Relaxed point defects in RbInSb (C2/m)

Each is one defect in a periodic cell, named by the atoms that it adds and removes. Nearby atoms may have rearranged, and its site needn't be the most stable one. Unless it was free, the lattice is the bulk crystal's, which may come from another functional.

One In vacancy (In15Rb16Sb16, charge +1), relaxed in r2SCAN+rVV10:
47
Lattice="-12.117 0 -0.0656 4.6283 -9.2032 -7.4929 -4.6283 -9.2032 7.4929" pbc="T T T"
In 0.025 -9.237 -7.207
Sb -4.974 -9.188 -5.767
Rb -2.3 -11.479 -4.862
Rb -8.336 -9.265 -4.898
Rb -2.322 -6.852 -4.941
Rb 0.926 -9.241 -2.683
Rb 0.853 -13.83 -2.606
Rb -5.18 -11.412 -2.557
Rb -5.307 -6.931 -2.62
Rb 0.87 -4.696 -2.648
Sb -2.578 -4.545 -1.882
Sb -2.526 -13.795 -1.821
Sb -8.532 -11.527 -1.847
Sb -2.414 -9.148 -1.822
Sb -8.574 -2.444 -1.823
Sb -8.567 -7.422 -1.142
In -7.586 -13.824 -0.493
In -1.471 -16.117 -0.395
In -1.395 -11.533 -0.37
In -1.553 -6.755 -0.375
In -1.49 -2.289 -0.375
In -7.616 -4.723 -0.258
In -10.668 -16.123 0.241
In -10.556 -11.46 0.173
In -4.634 -13.888 0.265
In -4.642 -4.57 0.294
In -10.684 -2.284 0.285
In -10.928 -6.62 0.44
In -4.074 -9.193 0.462
Sb -9.486 -8.927 1.274
Sb -9.619 -13.776 1.699
Sb -3.518 -16.14 1.765
Sb -3.531 -11.601 1.79
Sb -3.514 -6.819 1.832
Sb -3.555 -2.308 1.759
Sb -9.656 -4.483 1.872
Rb -7.003 -11.359 2.285
Rb -12.973 -13.845 2.537
Rb -12.849 -9.245 2.593
Rb -6.916 -6.875 2.649
Rb -13.006 -4.504 2.699
Rb -9.816 -11.51 4.75
Rb -3.765 -9.291 4.836
Rb -9.837 -6.888 4.774
Sb -7.175 -9.21 5.632
Sb -13.215 -7.002 5.633
In -12.153 -9.265 7.1

One In vacancy (In15Rb16Sb16, charge +3), relaxed in r2SCAN+rVV10:
47
Lattice="-12.117 0 -0.0656 4.6283 -9.2032 -7.4929 -4.6283 -9.2032 7.4929" pbc="T T T"
In -0.006 -9.218 -7.111
Sb -4.995 -9.223 -5.741
Rb -2.33 -11.525 -4.879
Rb -8.377 -9.202 -4.92
Rb -2.337 -6.878 -4.895
Rb 0.835 -13.866 -2.709
Rb -5.274 -11.527 -2.704
Rb 0.772 -9.205 -2.713
Rb -5.267 -6.891 -2.713
Rb 0.81 -4.541 -2.724
Sb -2.593 -9.192 -1.876
Sb -8.598 -16.053 -1.76
Sb -8.583 -2.355 -1.772
Sb -2.516 -13.755 -1.723
Sb -8.603 -11.35 -1.681
Sb -8.597 -6.991 -1.731
Sb -2.497 -4.675 -1.718
In -1.51 -16.09 -0.313
In -7.526 -13.752 -0.289
In -1.633 -11.399 -0.326
In -1.602 -7.019 -0.297
In -7.507 -4.625 -0.288
In -1.509 -2.306 -0.322
Sb -7.665 -9.146 -0.056
In -10.823 -11.726 0.172
In -10.795 -6.709 0.165
In -10.718 -16.147 0.298
In -4.597 -9.206 0.271
In -10.709 -2.312 0.278
In -4.608 -13.769 0.401
In -4.592 -4.677 0.406
Sb -3.566 -16.1 1.801
Sb -9.648 -13.745 1.782
Sb -3.62 -11.417 1.816
Sb -3.604 -7.005 1.833
Sb -9.637 -4.674 1.763
Sb -3.56 -2.33 1.797
Rb -13.037 -13.78 2.574
Rb -13.023 -4.626 2.571
Rb -7.008 -11.447 2.705
Rb -12.772 -9.225 2.693
Rb -6.974 -6.912 2.749
Rb -3.776 -9.219 4.928
Rb -9.83 -6.812 5.043
Rb -9.807 -11.628 5.072
Sb -7.207 -9.203 5.731
In -12.169 -9.192 7.167

One In vacancy (In15Rb16Sb16, charge +2, atomic moments summing to 0.4 μB), relaxed in r2SCAN+rVV10:
47
Lattice="-12.117 0 -0.0656 4.6283 -9.2032 -7.4929 -4.6283 -9.2032 7.4929" pbc="T T T"
In -0.013 -9.221 -7.114
Sb -5.017 -9.224 -5.757
Rb -2.349 -11.535 -4.885
Rb -8.389 -9.204 -4.921
Rb -2.344 -6.884 -4.886
Rb -5.254 -11.516 -2.702
Rb 0.798 -9.221 -2.688
Rb -5.255 -6.917 -2.707
Rb 0.809 -4.569 -2.693
Rb 0.829 -13.794 -2.605
Sb -2.552 -9.209 -1.884
Sb -8.61 -16.054 -1.769
Sb -2.562 -13.776 -1.759
Sb -8.601 -2.36 -1.763
Sb -8.594 -11.366 -1.674
Sb -8.599 -6.997 -1.719
Sb -2.527 -4.659 -1.74
In -1.513 -16.085 -0.326
In -7.549 -13.761 -0.277
In -1.566 -11.448 -0.34
In -1.584 -6.993 -0.323
In -7.523 -4.636 -0.287
In -1.524 -2.315 -0.32
Sb -7.57 -9.166 -0.112
In -4.548 -9.217 0.248
In -10.785 -6.846 0.21
In -10.713 -16.104 0.317
In -10.724 -2.336 0.295
In -4.622 -13.772 0.385
In -10.74 -11.422 0.354
In -4.607 -4.673 0.396
Sb -3.573 -16.098 1.796
Sb -9.657 -13.743 1.785
Sb -3.605 -11.437 1.803
Sb -3.588 -6.989 1.824
Sb -9.655 -4.696 1.755
Sb -3.576 -2.33 1.805
Rb -13.034 -13.771 2.563
Rb -13.034 -4.622 2.587
Rb -7.013 -11.452 2.689
Rb -12.816 -9.222 2.656
Rb -6.982 -6.94 2.712
Rb -3.776 -9.208 4.93
Rb -9.832 -11.614 4.998
Rb -9.855 -6.843 5.007
Sb -7.212 -9.211 5.728
In -12.183 -9.19 7.162

One Sb vacancy (In16Rb16Sb15, charge +3), relaxed in r2SCAN+rVV10:
47
Lattice="-12.117 0 -0.0656 4.6283 -9.2032 -7.4929 -4.6283 -9.2032 7.4929" pbc="T T T"
In 0.118 -9.195 -7.199
Rb -2.35 -11.472 -4.936
Rb -8.15 -9.208 -4.867
Rb -2.343 -6.908 -4.927
Rb 0.842 -13.727 -2.769
Rb 0.855 -9.212 -2.668
Rb 0.884 -4.684 -2.725
Rb -5.166 -11.614 -2.505
Rb -5.175 -6.804 -2.52
Sb -2.571 -9.198 -1.877
Sb -2.469 -13.838 -1.777
Sb -8.565 -11.518 -1.82
Sb -8.558 -6.907 -1.788
Sb -2.464 -4.583 -1.775
Sb -8.615 -16.113 -1.636
Sb -8.59 -2.256 -1.629
In -1.48 -11.47 -0.387
In -1.473 -6.925 -0.371
In -1.588 -2.22 -0.372
In -1.563 -16.165 -0.333
In -7.466 -13.762 -0.332
In -7.503 -9.212 -0.348
In -7.469 -4.621 -0.336
In -10.808 -15.873 0.206
In -10.694 -11.46 0.225
In -10.816 -2.521 0.186
In -4.6 -9.218 0.324
In -10.683 -7.011 0.253
In -4.551 -13.833 0.362
In -4.548 -4.593 0.359
Sb -9.613 -13.799 1.702
Sb -9.623 -4.595 1.693
Sb -3.546 -16.151 1.801
Sb -3.503 -11.497 1.758
Sb -9.58 -9.235 1.758
Sb -3.514 -6.922 1.758
Sb -3.544 -2.25 1.779
Rb -12.987 -13.784 2.589
Rb -6.882 -11.513 2.612
Rb -12.964 -9.207 2.592
Rb -6.905 -6.897 2.579
Rb -12.998 -4.62 2.574
Rb -9.844 -6.807 4.738
Rb -9.831 -11.593 4.76
Rb -3.761 -9.195 4.817
Sb -7.165 -9.179 5.614
In -11.913 -9.175 6.867

One Sb vacancy (In16Rb16Sb15, charge -1), relaxed in r2SCAN+rVV10:
47
Lattice="-12.117 0 -0.0656 4.6283 -9.2032 -7.4929 -4.6283 -9.2032 7.4929" pbc="T T T"
In 0.016 -9.157 -7.151
Rb -2.472 -11.412 -5.015
Rb -8.228 -9.235 -4.889
Rb -2.274 -6.843 -4.853
Rb 0.846 -9.22 -2.651
Rb -5.233 -6.854 -2.693
Rb 0.881 -13.815 -2.615
Rb -5.151 -11.691 -2.641
Rb 0.886 -4.461 -2.457
Sb -8.54 -11.501 -1.86
Sb -2.589 -9.218 -1.892
Sb -8.592 -6.883 -1.876
Sb -2.557 -4.613 -1.823
Sb -2.434 -13.893 -1.737
Sb -8.582 -2.146 -1.68
In -7.541 -13.852 -0.429
In -1.459 -11.494 -0.406
In -7.528 -9.173 -0.41
In -1.48 -6.91 -0.415
In -7.572 -4.562 -0.376
In -1.328 -16.246 -0.297
In -1.42 -2.274 -0.334
In -10.641 -11.53 0.246
In -4.57 -13.891 0.323
In -4.629 -9.207 0.272
In -10.669 -6.947 0.263
In -4.632 -4.601 0.296
In -10.281 -16.532 0.447
In -10.526 -1.921 0.691
Sb -9.639 -13.862 1.662
Sb -3.56 -11.503 1.712
Sb -9.61 -9.238 1.699
Sb -3.55 -6.918 1.719
Sb -9.632 -4.698 1.706
Sb -3.487 -16.125 1.828
Sb -3.642 -2.276 1.768
Rb -13.004 -4.526 2.463
Rb -13.005 -13.771 2.555
Rb -6.948 -11.553 2.552
Rb -12.98 -9.209 2.553
Rb -6.917 -6.904 2.599
Rb -9.846 -11.54 4.8
Rb -3.822 -9.222 4.825
Rb -9.789 -6.906 4.754
Sb -13.183 -6.837 5.434
Sb -7.215 -9.21 5.674
In -12.234 -8.959 7.156

One Sb vacancy (In16Rb16Sb15, charge -3), relaxed in r2SCAN+rVV10:
47
Lattice="-12.117 0 -0.0656 4.6283 -9.2032 -7.4929 -4.6283 -9.2032 7.4929" pbc="T T T"
In 0.033 -9.249 -7.28
Rb -8.288 -9.231 -4.991
Rb -2.337 -11.564 -4.893
Rb -2.378 -6.885 -4.949
Rb -5.194 -11.58 -2.739
Rb 0.816 -9.208 -2.691
Rb -5.255 -6.817 -2.734
Rb 0.892 -13.924 -2.457
Rb 0.878 -4.5 -2.54
Sb -8.559 -11.483 -1.886
Sb -2.613 -9.184 -1.889
Sb -8.587 -6.905 -1.886
Sb -2.56 -4.612 -1.888
Sb -2.557 -13.806 -1.802
Sb -8.559 -16.193 -1.731
In -7.56 -13.819 -0.385
In -1.493 -11.483 -0.438
In -7.531 -9.18 -0.407
In -1.494 -6.874 -0.439
In -7.562 -4.539 -0.44
In -1.36 -2.26 -0.372
In -1.344 -16.181 -0.341
In -7.617 -0.053 -0.042
In -10.672 -11.468 0.236
In -10.675 -6.888 0.24
In -4.604 -13.875 0.328
In -4.621 -9.209 0.293
In -4.598 -4.562 0.28
In -10.399 -1.84 0.585
In -10.395 -16.57 0.732
Sb -9.637 -13.685 1.707
Sb -3.536 -11.504 1.726
Sb -9.641 -9.182 1.681
Sb -3.545 -6.904 1.719
Sb -9.627 -4.628 1.674
Sb -3.586 -16.149 1.812
Sb -3.564 -2.326 1.811
Rb -13.001 -13.867 2.464
Rb -12.996 -4.58 2.528
Rb -6.903 -11.475 2.587
Rb -12.987 -9.181 2.58
Rb -6.927 -6.869 2.586
Rb -9.795 -11.454 4.807
Rb -9.811 -6.965 4.826
Rb -3.718 -9.198 4.868
Sb -7.094 -9.194 5.54
Sb -13.172 -11.438 5.616

One Sb vacancy (In16Rb16Sb15, charge -2, atomic moments summing to 0.5 μB), relaxed in r2SCAN+rVV10:
47
Lattice="-12.117 0 -0.0656 4.6283 -9.2032 -7.4929 -4.6283 -9.2032 7.4929" pbc="T T T"
In 0.036 -9.175 -7.235
Rb -2.438 -11.441 -4.999
Rb -8.245 -9.209 -4.935
Rb -2.31 -6.853 -4.859
Rb -5.182 -11.651 -2.68
Rb 0.833 -9.222 -2.66
Rb -5.232 -6.832 -2.687
Rb 0.871 -13.856 -2.568
Rb 0.896 -4.466 -2.469
Sb -8.555 -11.499 -1.868
Sb -2.602 -9.213 -1.883
Sb -8.585 -6.891 -1.877
Sb -2.504 -13.847 -1.783
Sb -2.546 -4.602 -1.825
Sb -8.562 -2.162 -1.73
In -7.552 -13.854 -0.417
In -1.478 -11.503 -0.415
In -7.531 -9.184 -0.41
In -1.485 -6.903 -0.423
In -7.571 -4.55 -0.394
In -1.333 -16.209 -0.332
In -1.383 -2.246 -0.344
In -10.654 -11.527 0.249
In -4.588 -13.894 0.321
In -4.628 -9.217 0.289
In -10.673 -6.941 0.256
In -4.618 -4.578 0.305
In -10.313 -16.578 0.554
In -10.48 -1.895 0.674
Sb -9.644 -13.813 1.681
Sb -3.555 -11.513 1.726
Sb -9.624 -9.233 1.689
Sb -3.546 -6.917 1.72
Sb -9.639 -4.694 1.692
Sb -3.529 -16.132 1.822
Sb -3.614 -2.273 1.778
Rb -13.008 -13.808 2.526
Rb -13.009 -4.533 2.478
Rb -6.937 -11.539 2.562
Rb -12.986 -9.207 2.562
Rb -6.918 -6.895 2.585
Rb -9.833 -11.507 4.811
Rb -3.767 -9.206 4.841
Rb -9.791 -6.938 4.759
Sb -13.184 -6.892 5.532
Sb -7.15 -9.214 5.59
In -12.218 -9.026 7.288

One interstitial In atom (In17Rb16Sb16, charge +1), loosely relaxed in r2SCAN+rVV10:
49
Lattice="-12.117 0 -0.0656 4.6283 -9.2032 -7.4929 -4.6283 -9.2032 7.4929" pbc="T T T"
In 0.07 -9.335 -7.139
Sb -5.034 -9.346 -5.779
In -7.106 -11.508 -4.986
Rb -2.391 -6.967 -4.942
Rb -2.223 -11.505 -4.765
Rb -8.432 -8.607 -4.745
Rb 0.809 -4.642 -2.781
Rb 0.867 -13.851 -2.558
Rb 0.855 -9.175 -2.568
Rb -5.195 -6.86 -2.633
Rb -5.077 -11.508 -2.331
Sb -8.597 -11.502 -1.858
Sb -2.522 -13.846 -1.802
Sb -2.524 -9.154 -1.796
Sb -2.522 -4.549 -1.81
Sb -8.587 -16.256 -1.716
Sb -8.579 -6.764 -1.725
In -1.51 -16.137 -0.366
In -7.565 -13.83 -0.412
In -1.488 -11.494 -0.387
In -7.552 -9.16 -0.4
In -1.511 -6.845 -0.368
In -7.462 -4.442 -0.395
In -1.425 -2.293 -0.338
In -10.555 -2.302 -0.158
In -10.715 -16.194 0.297
In -4.665 -13.841 0.282
In -10.695 -11.507 0.287
In -4.655 -9.188 0.295
In -10.712 -6.842 0.29
In -4.573 -4.492 0.326
Sb -3.66 -16.111 1.705
Sb -9.642 -13.849 1.693
Sb -3.603 -11.515 1.694
Sb -9.637 -9.161 1.703
Sb -3.662 -6.894 1.701
Sb -9.657 -4.459 1.694
Sb -3.404 -2.317 1.875
Rb -13.033 -9.211 2.442
Rb -13.037 -13.786 2.459
Rb -6.964 -11.505 2.517
Rb -7.022 -6.817 2.556
Rb -13.061 -5.204 2.767
Rb -9.76 -11.509 4.679
Rb -3.831 -9.178 4.698
Rb -9.833 -6.955 4.879
Sb -13.086 -11.486 5.419
Sb -7.153 -9.245 5.692
In -12.083 -9.348 7.124

One interstitial In atom (In17Rb16Sb16, charge +3), relaxed in r2SCAN+rVV10:
49
Lattice="-12.117 0 -0.0656 4.6283 -9.2032 -7.4929 -4.6283 -9.2032 7.4929" pbc="T T T"
In -0.043 -9.24 -7.173
Sb -5.001 -9.282 -5.722
Rb -8.391 -9.266 -4.978
Rb -2.272 -6.921 -4.937
Rb -2.314 -11.083 -4.713
Rb -5.225 -6.964 -2.796
Rb 0.912 -4.597 -2.794
Rb 0.884 -9.187 -2.659
Rb -5.097 -11.498 -2.587
Sb -2.211 -13.814 -1.971
Sb -2.463 -4.578 -1.981
Rb -10.84 -13.82 -1.937
Sb -8.594 -6.885 -1.865
Sb -8.622 -2.291 -1.879
Sb -8.474 -16.229 -1.806
Sb -8.48 -11.398 -1.796
Sb -2.48 -9.041 -1.6
In -7.537 -4.571 -0.473
In -1.315 -16.191 -0.432
In -7.508 -13.809 -0.447
In -1.306 -11.432 -0.408
In -7.539 -9.11 -0.351
In -1.311 -6.684 -0.384
In -1.317 -2.477 -0.357
In -4.659 -4.58 -0.096
In -10.577 -16.25 0.328
In -4.684 -13.812 0.327
In -10.568 -11.408 0.348
In -4.662 -9.197 0.344
In -10.564 -6.78 0.326
In -10.574 -2.417 0.322
Sb -3.477 -16.083 1.561
Sb -3.477 -11.555 1.588
Sb -9.548 -13.829 1.669
Sb -3.585 -6.754 1.687
Sb -3.586 -2.427 1.721
Sb -9.642 -9.133 1.758
Sb -9.382 -4.587 1.822
Rb -12.919 -13.824 2.53
Rb -6.909 -11.486 2.536
Rb -13.042 -9.12 2.495
Rb -6.997 -7.273 2.712
Rb -12.837 -4.591 2.749
In -5.028 -4.601 2.986
Rb -9.889 -11.462 4.661
Rb -3.774 -9.207 4.794
Rb -9.73 -6.904 4.896
Sb -7.13 -9.369 5.856
In -12.166 -9.299 7.149

One interstitial In atom (In17Rb16Sb16, charge -1), relaxed in r2SCAN+rVV10:
49
Lattice="-12.117 0 -0.0656 4.6283 -9.2032 -7.4929 -4.6283 -9.2032 7.4929" pbc="T T T"
In 0.005 -9.415 -7.079
Sb -5.051 -9.321 -5.86
Rb -8.453 -8.981 -5.084
Rb -2.284 -11.6 -4.924
Rb -2.325 -7.043 -4.907
Rb -7.496 -12.171 -4.558
Rb 0.847 -9.219 -2.685
Rb -5.051 -7.01 -2.703
Rb 0.902 -4.76 -2.662
Rb 0.832 -13.641 -2.468
Rb -5.088 -11.309 -2.299
Sb -8.357 -6.989 -1.969
Sb -2.603 -13.779 -1.792
Sb -2.484 -4.75 -1.733
Sb -8.648 -11.36 -1.528
Sb -2.436 -9.097 -1.5
In -7.454 -4.62 -0.521
In -1.548 -16.114 -0.434
In -7.598 -13.832 -0.439
In -1.454 -2.387 -0.416
In -1.509 -11.551 -0.245
In -7.475 -9.097 -0.197
In -1.175 -6.806 -0.167
In -10.603 -2.361 -0.015
In -10.493 -7.01 0.112
In -10.723 -16.174 0.183
In -4.704 -13.87 0.305
In -4.633 -4.735 0.348
In -10.742 -11.523 0.478
In -4.62 -9.165 0.516
Sb -9.586 -4.617 1.491
Sb -3.615 -16.129 1.712
Sb -9.619 -13.949 1.708
Sb -3.647 -11.618 1.818
Sb -3.374 -2.556 1.847
Sb -9.678 -9.21 1.855
Sb -4.192 -6.924 2.178
Rb -12.989 -13.883 2.538
Rb -13.124 -9.26 2.484
In -1.639 -5.756 2.521
Rb -7.004 -11.575 2.598
Rb -7.376 -6.86 2.842
Rb -9.776 -11.637 4.832
Rb -3.89 -9.289 4.849
Rb -9.965 -6.939 4.923
Sb -13.317 -6.865 5.448
Sb -13.15 -11.531 5.462
Sb -7.243 -9.27 5.735
In -12.161 -9.209 7.006

One interstitial In atom (In17Rb16Sb16, charge -3), relaxed in r2SCAN+rVV10:
49
Lattice="-12.117 0 -0.0656 4.6283 -9.2032 -7.4929 -4.6283 -9.2032 7.4929" pbc="T T T"
In 0 -9.325 -7.116
Sb -4.942 -9.232 -5.605
Sb 0.879 -11.573 -5.488
Rb -8.377 -9.323 -4.976
Rb -2.298 -6.885 -4.978
Rb -2.419 -11.522 -4.793
Rb 1.018 -4.55 -3.135
Rb -5.073 -6.888 -2.767
Rb -5.182 -11.517 -2.579
Rb 0.896 -9.088 -2.593
Rb 0.831 -13.85 -2.458
Sb -8.372 -6.836 -2.072
Sb -2.529 -4.629 -1.958
Sb -2.534 -9.163 -1.949
Sb -8.543 -11.438 -1.84
Sb -8.591 -16.2 -1.736
Sb -2.495 -13.831 -1.737
In -1.453 -11.4 -0.458
In -7.529 -13.789 -0.406
In -7.487 -9.087 -0.449
In -7.511 -4.575 -0.398
In -1.447 -16.169 -0.317
In -1.619 -6.973 -0.169
In -1.693 -2.289 -0.211
In -12.105 -4.602 -0.076
In -10.425 -6.935 0.148
In -10.5 -2.213 0.106
In -10.664 -11.446 0.243
In -4.583 -13.827 0.331
In -4.623 -9.097 0.264
In -4.618 -4.63 0.332
In -10.657 -16.212 0.382
Sb -9.62 -13.784 1.662
Sb -3.521 -11.414 1.658
Sb -3.568 -16.178 1.764
Sb -9.527 -9.273 1.752
Sb -9.602 -4.576 1.89
Sb -3.779 -6.909 1.97
Rb -12.945 -13.765 2.386
Rb -6.876 -11.508 2.536
Rb -12.95 -9.093 2.555
Rb -7.094 -6.872 2.696
Rb -13.139 -4.658 3.05
Rb -9.655 -11.538 4.725
Rb -3.793 -9.318 4.859
Rb -9.861 -6.911 4.889
Sb -12.971 -11.501 5.456
Sb -7.207 -9.151 5.678
In -12.12 -9.311 7.159

One interstitial In atom (In17Rb16Sb16, charge -2, atomic moments summing to 0.5 μB), relaxed in r2SCAN+rVV10:
49
Lattice="-12.117 0 -0.0656 4.6283 -9.2032 -7.4929 -4.6283 -9.2032 7.4929" pbc="T T T"
In 0.003 -9.31 -7.119
Sb -4.917 -9.224 -5.62
Sb 0.942 -11.573 -5.545
Rb -8.352 -9.305 -4.958
Rb -2.284 -6.879 -4.954
Rb -2.37 -11.537 -4.803
Rb 0.991 -4.538 -3.149
Rb -5.123 -6.873 -2.758
Rb -5.194 -11.522 -2.602
Rb 0.869 -9.106 -2.612
Rb 0.832 -13.85 -2.473
Sb -8.436 -6.837 -2.012
Sb -2.532 -4.623 -1.953
Sb -2.557 -9.17 -1.934
Sb -8.559 -11.445 -1.826
Sb -8.592 -16.199 -1.737
Sb -2.496 -13.831 -1.747
In -7.529 -13.793 -0.399
In -1.459 -11.413 -0.448
In -7.49 -9.102 -0.443
In -7.514 -4.578 -0.379
In -1.443 -16.162 -0.326
In -1.602 -6.975 -0.214
In -1.666 -2.281 -0.245
In -12.1 -4.6 -0.078
In -10.455 -6.946 0.185
In -10.515 -2.206 0.151
In -4.584 -13.824 0.324
In -10.668 -11.454 0.251
In -4.626 -9.113 0.264
In -4.615 -4.625 0.311
In -10.652 -16.199 0.372
Sb -9.619 -13.784 1.672
Sb -3.52 -11.415 1.658
Sb -9.527 -9.263 1.745
Sb -3.55 -16.171 1.751
Sb -3.725 -6.901 1.914
Sb -9.598 -4.583 1.884
Rb -12.945 -13.765 2.402
Rb -6.881 -11.513 2.541
Rb -12.943 -9.115 2.558
Rb -7.053 -6.879 2.685
Rb -13.113 -4.668 3.06
Rb -9.697 -11.532 4.736
Rb -3.799 -9.297 4.857
Rb -9.857 -6.907 4.886
Sb -13.024 -11.507 5.51
Sb -7.209 -9.163 5.687
In -12.117 -9.294 7.158

One interstitial Sb atom (In16Rb16Sb17, charge +1), relaxed in r2SCAN+rVV10:
49
Lattice="-12.117 0 -0.0656 4.6283 -9.2032 -7.4929 -4.6283 -9.2032 7.4929" pbc="T T T"
In 0.065 -9.117 -7.153
Sb -4.963 -9.155 -5.789
Rb -2.349 -11.494 -4.893
Rb -8.109 -8.243 -4.932
Rb -2.279 -6.906 -4.829
Sb -8.62 -11.479 -4.403
Rb -5.359 -11.514 -2.806
Rb 0.912 -13.859 -2.742
Rb 0.909 -9.16 -2.711
Rb -5.134 -6.923 -2.624
Rb 0.861 -4.575 -2.575
Sb -2.539 -13.721 -1.895
Sb -2.537 -9.301 -1.863
Sb -8.518 -16.192 -1.817
Sb -8.512 -6.829 -1.768
Sb -2.525 -4.579 -1.788
Sb -8.583 -2.278 -1.79
Sb -8.698 -11.517 -1.548
In -1.486 -15.998 -0.472
In -1.506 -6.976 -0.474
In -7.517 -13.896 -0.369
In -7.528 -9.132 -0.35
In -1.518 -11.518 -0.328
In -7.505 -4.524 -0.338
In -1.449 -2.274 -0.324
In -10.651 -16.081 0.17
In -4.632 -13.757 0.218
In -4.636 -9.322 0.241
In -10.657 -6.95 0.195
In -4.58 -4.692 0.32
In -10.825 -11.533 0.444
In -10.707 -2.297 0.422
Sb -3.563 -15.973 1.696
Sb -9.622 -13.853 1.738
Sb -9.642 -9.189 1.743
Sb -3.607 -7.036 1.673
Sb -9.593 -4.631 1.699
Sb -3.607 -11.542 1.767
Sb -3.589 -2.309 1.793
Rb -12.768 -5.51 2.522
Rb -6.976 -11.51 2.613
Rb -13.038 -9.294 2.588
Rb -6.935 -6.903 2.632
Rb -12.999 -13.706 2.651
Rb -9.832 -11.493 4.832
Rb -9.781 -6.901 4.83
Rb -3.782 -9.241 4.879
Sb -7.154 -9.197 5.703
In -12.117 -9.238 7.168

One interstitial Sb atom (In16Rb16Sb17, charge +3), relaxed in r2SCAN+rVV10:
49
Lattice="-12.117 0 -0.0656 4.6283 -9.2032 -7.4929 -4.6283 -9.2032 7.4929" pbc="T T T"
In 0.015 -9.259 -7.159
Sb -4.985 -9.222 -5.78
Rb -2.268 -6.924 -4.969
Rb -8.378 -9.273 -4.949
Rb -2.319 -11.445 -4.762
Rb 0.944 -4.583 -3.185
Rb -5.167 -6.968 -2.806
Rb -5.218 -11.483 -2.596
Rb 0.891 -9.137 -2.619
Rb 0.811 -13.808 -2.5
Sb -8.45 -6.86 -1.966
Sb -2.616 -4.593 -1.996
Sb -8.579 -16.16 -1.766
Sb -2.543 -13.807 -1.8
Sb -8.584 -11.451 -1.767
Sb -2.501 -9.188 -1.785
In -1.448 -16.103 -0.355
In -7.508 -13.795 -0.377
In -1.452 -11.508 -0.351
In -7.496 -9.153 -0.405
In -7.468 -4.601 -0.421
In -1.955 -6.843 -0.337
In -1.921 -2.368 -0.309
Sb -12.111 -4.604 -0.058
In -10.189 -6.844 0.236
In -10.664 -16.104 0.28
In -4.608 -13.816 0.304
In -10.668 -11.511 0.282
In -4.63 -9.169 0.339
In -10.159 -2.36 0.261
In -4.649 -4.604 0.352
Sb -3.532 -16.159 1.694
Sb -9.572 -13.806 1.727
Sb -3.535 -11.455 1.696
Sb -9.625 -9.175 1.716
Sb -3.662 -6.865 1.89
Sb -9.51 -4.614 1.927
Sb -3.662 -2.348 1.895
Rb -12.928 -13.806 2.433
Rb -6.903 -11.477 2.511
Rb -13.008 -9.136 2.546
Rb -6.955 -6.942 2.752
Rb -13.069 -4.624 3.122
Rb -9.786 -11.466 4.67
Rb -3.734 -9.271 4.872
Rb -9.839 -6.935 4.914
Sb -13.079 -11.544 5.529
Sb -7.115 -9.238 5.705
In -12.109 -9.242 7.084

One interstitial Sb atom (In16Rb16Sb17, charge -1), relaxed in r2SCAN+rVV10:
49
Lattice="-12.117 0 -0.0656 4.6283 -9.2032 -7.4929 -4.6283 -9.2032 7.4929" pbc="T T T"
In 0.155 -9.217 -7.439
Sb -5.628 -9.251 -5.58
Sb -2.923 -9.255 -5.193
Rb -2.086 -6.055 -4.85
Rb -2 -12.416 -4.802
Rb -8.792 -9.183 -4.804
Rb 0.5 -9.216 -2.819
Rb -5.184 -6.937 -2.812
Rb -5.178 -11.474 -2.742
Rb 0.868 -4.618 -2.573
Rb 0.888 -13.839 -2.529
Sb -8.668 -11.42 -1.867
Sb -8.643 -6.96 -1.87
Sb -8.565 -16.155 -1.766
Sb -2.535 -4.601 -1.76
Sb -8.561 -2.261 -1.816
Sb -2.51 -13.828 -1.72
Sb -2.657 -9.176 -1.577
In -7.591 -13.73 -0.481
In -7.578 -4.631 -0.47
In -1.429 -16.15 -0.377
In -7.563 -9.187 -0.358
In -1.425 -2.262 -0.444
In -1.539 -11.487 -0.267
In -1.523 -6.877 -0.259
In -4.659 -13.756 0.226
In -10.751 -11.458 0.25
In -4.646 -4.654 0.219
In -10.701 -2.316 0.219
In -10.7 -16.15 0.281
In -10.724 -6.944 0.256
In -4.678 -9.194 0.48
Sb -3.614 -16.096 1.615
Sb -9.686 -13.765 1.637
Sb -3.558 -2.308 1.586
Sb -9.68 -9.209 1.737
Sb -9.665 -4.636 1.662
Sb -3.634 -11.562 1.864
Sb -3.623 -6.821 1.87
Rb -13.036 -13.861 2.554
Rb -7.009 -11.446 2.562
Rb -13.041 -9.186 2.555
Rb -7.002 -6.954 2.554
Rb -13.009 -4.52 2.567
Rb -9.81 -11.52 4.786
Rb -3.658 -9.208 4.836
Rb -9.811 -6.895 4.789
Sb -6.973 -9.188 5.497
In -11.88 -9.212 7.004

One interstitial Sb atom (In16Rb16Sb17, charge -3), loosely relaxed in r2SCAN+rVV10:
49
Lattice="-12.117 0 -0.0656 4.6283 -9.2032 -7.4929 -4.6283 -9.2032 7.4929" pbc="T T T"
In -0.005 -9.26 -7.1
Sb -5.047 -9.188 -5.654
Rb -8.452 -9.229 -4.961
Rb -2.355 -6.85 -5.029
Rb -2.329 -11.556 -4.848
Rb 1.161 -4.458 -3.006
Rb -5.003 -6.723 -2.727
Rb 0.748 -13.822 -2.587
Rb -5.289 -11.555 -2.627
Rb 0.796 -8.922 -2.499
Sb -2.206 -4.304 -2.474
Sb -2.71 -9.252 -2.109
Sb -8.342 -6.731 -2.065
Sb -8.64 -11.442 -1.917
Sb -2.579 -13.795 -1.751
Sb -8.651 -16.079 -1.648
Sb -8.565 -2.369 -1.63
In -7.544 -9.082 -0.556
In -1.534 -11.331 -0.457
In -7.563 -13.677 -0.36
Sb -0.837 -5.554 -0.366
In -1.48 -2.348 -0.387
In -1.531 -16.069 -0.316
In -7.382 -4.617 -0.121
In -10.299 -6.515 0.064
In -10.758 -11.399 0.164
In -4.687 -9.139 0.188
In -4.419 -4.817 0.228
In -10.724 -16.073 0.428
In -4.638 -13.733 0.384
In -1.51 -8.166 0.375
In -10.728 -2.377 0.41
Sb -9.733 -9.009 1.465
Sb -9.636 -13.624 1.746
Sb -3.548 -11.379 1.691
Sb -3.615 -16.091 1.784
Sb -3.575 -2.391 1.763
Sb -3.812 -7.102 2.036
Sb -9.772 -4.532 2.054
Rb -12.98 -13.698 2.343
Rb -6.979 -11.142 2.405
Rb -7.167 -6.861 2.735
Rb -13.188 -4.7 2.855
Rb -12.772 -9.388 3.224
Rb -9.768 -11.592 5.017
Rb -3.846 -9.306 5.027
Rb -9.915 -6.868 4.967
Sb -7.232 -9.13 5.746
In -12.195 -9.228 7.241
